Relaxed structures from a DFT study of a free-standing 0.43 nm thick (111) film of RuAl (Pm-3m); 5 atomic layers, both faces Al-terminated

They can include metastable forms, forms that only their symmetry keeps from distorting, and reference structures, such as a clean host or a free molecule. Many lattices were held, and may come from another functional.

A film (3 Al and 2 Ru atoms), relaxed in PBEsol:
5
Lattice="4.2186 0 0 2.1093 3.6534 0 0 0 18.4" pbc="T T F"
Al 4.219 2.436 7.625
Ru 0 0 8.299
Al 2.109 1.218 9.2
Ru 4.219 2.436 10.101
Al 0 0 10.775

A film (3 Al and 2 Ru atoms), relaxed in r2SCAN:
5
Lattice="4.2186 0 0 2.1093 3.6534 0 0 0 18.4" pbc="T T F"
Al 4.219 2.436 7.655
Ru 0 0 8.276
Al 2.109 1.218 9.2
Ru 4.219 2.436 10.124
Al 0 0 10.745

A film (3 Al and 2 Ru atoms, net moment 1.2 μB), relaxed in r2SCAN:
5
Lattice="4.2186 0 0 2.1093 3.6534 0 0 0 18.4" pbc="T T F"
Al 4.219 2.436 7.655
Ru 0 0 8.271
Al 2.109 1.218 9.2
Ru 4.219 2.436 10.129
Al 0 0 10.745
